Relaxed surfaces of HfSr2S4 (Pbca)

Miller indices refer to the conventional cell with roughly a = 6.8 Å, b = 6.8 Å, c = 14.9 Å. A slab's termination, or an adsorbate's site, needn't be the most stable one. Unless it was free, the lattice is the bulk crystal's, which may come from another functional.

A (001) slab (4 Hf, 16 S and 8 Sr atoms), relaxed in r2SCAN+rVV10:
28
Lattice="6.7769 0 0 0 7.0521 0 0 0 27.8832" pbc="T T F"
S 0.443 0.128 7.673
S 2.946 3.654 7.673
Sr 0.113 3.026 8.056
Sr 3.275 6.552 8.056
S 4.718 1.4 9.772
S 5.447 4.926 9.772
Hf 3.388 3.508 10.137
Hf 0 7.034 10.137
S 1.329 2.121 10.591
S 2.059 5.647 10.591
Sr 3.413 0.491 12.423
Sr 6.752 4.017 12.423
S 3.853 3.431 12.652
S 6.313 6.957 12.652
S 0.464 3.431 15.231
S 2.924 6.957 15.231
Sr 0.025 0.491 15.46
Sr 3.364 4.017 15.46
S 4.717 2.121 17.292
S 5.448 5.647 17.292
Hf 0 3.508 17.747
Hf 3.389 7.034 17.747
S 1.33 1.4 18.112
S 2.059 4.926 18.112
Sr 3.502 3.026 19.828
Sr 6.664 6.552 19.828
S 3.831 0.128 20.21
S 6.334 3.654 20.21

A (010) slab (8 Hf, 32 S and 16 Sr atoms), relaxed in r2SCAN+rVV10:
56
Lattice="6.7769 0 0 0 15.0242 0 0 0 28.8171" pbc="T T F"
S 5.632 7.637 7.838
S 2.244 14.899 7.838
S 2.883 9.937 8.777
S 6.271 12.599 8.777
Hf 3.672 7.686 9.148
Hf 0.284 14.851 9.148
S 0.098 2.385 9.24
S 3.486 5.128 9.24
Sr 3.139 2.239 9.34
Sr 6.527 5.274 9.34
Sr 0.038 9.797 9.473
Sr 3.426 12.739 9.473
S 4.808 0.19 10.568
S 1.42 7.322 10.568
S 4.751 8.013 11.289
S 1.362 14.523 11.289
Sr 6.75 2.121 12.221
Sr 3.362 5.391 12.221
S 2.95 2.473 12.536
S 6.338 5.039 12.536
Hf 0.111 7.608 12.582
S 0.469 10.075 12.609
S 3.857 12.461 12.609
Hf 3.5 14.928 12.582
Sr 3.34 9.715 13.252
Sr 6.729 12.821 13.252
S 5.386 0.364 14.132
S 1.998 7.148 14.132
S 5.386 7.876 14.686
S 1.998 14.66 14.686
Sr 3.34 2.203 15.565
Sr 6.729 5.309 15.565
Hf 0.111 0.096 16.235
S 0.469 2.563 16.208
S 3.857 4.949 16.208
Hf 3.5 7.416 16.235
S 2.95 9.985 16.281
S 6.338 12.551 16.281
Sr 6.75 9.633 16.596
Sr 3.362 12.903 16.596
S 4.751 0.501 17.528
S 1.362 7.011 17.528
S 4.808 7.702 18.249
S 1.42 14.835 18.249
Sr 0.038 2.285 19.344
Sr 3.426 5.227 19.344
Sr 3.139 9.751 19.477
Sr 6.527 12.786 19.477
S 0.098 9.897 19.577
S 3.486 12.64 19.577
Hf 3.672 0.174 19.669
Hf 0.284 7.339 19.669
S 2.883 2.425 20.04
S 6.271 5.087 20.04
S 5.632 0.125 20.979
S 2.244 7.387 20.979

A (100) slab (8 Hf, 32 S and 16 Sr atoms), relaxed in r2SCAN+rVV10:
56
Lattice="7.0521 0 0 0 15.0242 0 0 0 28.2553" pbc="T T F"
S 5.75 7.353 7.753
S 4.828 14.865 7.753
S 6.982 2.466 9.043
S 3.596 9.978 9.043
Hf 3.874 7.498 9.178
Hf 6.704 15.01 9.178
Sr 3.967 2.251 9.336
Sr 0.25 5.31 9.271
Sr 6.612 9.763 9.336
Sr 3.276 12.822 9.271
S 3.326 5.079 9.453
S 0.2 12.591 9.453
S 2.075 0.271 10.336
S 1.451 7.783 10.336
S 5.546 0.238 11.242
S 5.032 7.75 11.242
S 6.985 4.994 12.21
S 3.593 12.506 12.21
Sr 0.417 2.199 12.331
Sr 3.109 9.711 12.331
Hf 0.202 7.493 12.444
Hf 3.324 15.005 12.444
Sr 4.013 5.258 12.518
Sr 6.565 12.77 12.518
S 3.396 2.476 12.8
S 0.13 9.988 12.8
S 2.251 7.212 13.752
S 1.275 14.724 13.752
S 5.777 7.212 14.504
S 4.801 14.724 14.504
S 6.922 2.476 15.455
S 3.656 9.988 15.455
Sr 0.487 5.258 15.738
Sr 3.039 12.77 15.738
Hf 3.728 7.493 15.811
Hf 6.85 15.005 15.811
Sr 3.943 2.199 15.924
Sr 6.635 9.711 15.924
S 3.459 4.994 16.045
S 0.067 12.506 16.045
S 2.02 0.238 17.013
S 1.506 7.75 17.013
S 5.601 0.271 17.92
S 4.977 7.783 17.92
S 6.852 5.079 18.802
S 3.727 12.591 18.802
Sr 0.441 2.251 18.919
Sr 3.085 9.763 18.919
Sr 3.776 5.31 18.984
Sr 6.802 12.822 18.984
Hf 0.348 7.498 19.077
Hf 3.178 15.01 19.077
S 3.456 2.466 19.212
S 0.07 9.978 19.212
S 2.224 7.353 20.503
S 1.302 14.865 20.503

A (001) slab (8 Hf, 32 S and 16 Sr atoms), relaxed in r2SCAN+rVV10 with the first 28 atoms held:
56
Lattice="6.7769 0 0 0 7.0521 0 0 0 42.9074" pbc="T T F"
S 0.465 3.419 15.212
S 2.923 6.945 15.212
Sr 0.022 0.475 15.483
Sr 3.366 4.001 15.483
S 4.733 2.107 17.299
S 5.432 5.633 17.299
Hf 3.388 0 17.698
Hf 0 3.526 17.698
S 1.345 1.419 18.096
S 2.043 4.946 18.096
Sr 3.411 3.051 19.912
Sr 6.755 6.577 19.912
S 3.854 0.107 20.183
S 6.311 3.633 20.183
S 0.465 0.107 22.724
S 2.923 3.633 22.724
Sr 0.022 3.051 22.995
Sr 3.366 6.577 22.995
S 4.733 1.419 24.811
S 5.432 4.946 24.811
Hf 0 0 25.21
Hf 3.388 3.526 25.21
S 1.345 2.107 25.608
S 2.043 5.633 25.608
Sr 3.411 0.475 27.424
Sr 6.755 4.001 27.424
S 3.854 3.419 27.695
S 6.311 6.945 27.695
S 0.441 0.136 7.678
S 2.948 3.662 7.678
Sr 0.114 3.036 8.055
Sr 3.274 6.562 8.055
S 4.719 1.406 9.776
S 5.447 4.932 9.776
Hf 3.388 3.515 10.143
Hf 0.001 7.041 10.143
S 1.33 2.126 10.589
S 2.059 5.652 10.589
Sr 3.42 0.495 12.416
Sr 6.745 4.021 12.416
S 3.846 3.436 12.658
S 6.319 6.962 12.658
S 0.458 3.436 30.249
S 2.931 6.962 30.249
Sr 0.032 0.495 30.491
Sr 3.357 4.021 30.491
S 4.718 2.126 32.318
S 5.447 5.652 32.318
Hf 6.776 3.515 32.765
Hf 3.389 7.041 32.765
S 1.33 1.406 33.131
S 2.058 4.932 33.131
Sr 3.503 3.036 34.852
Sr 6.663 6.562 34.852
S 3.829 0.136 35.229
S 6.336 3.662 35.229
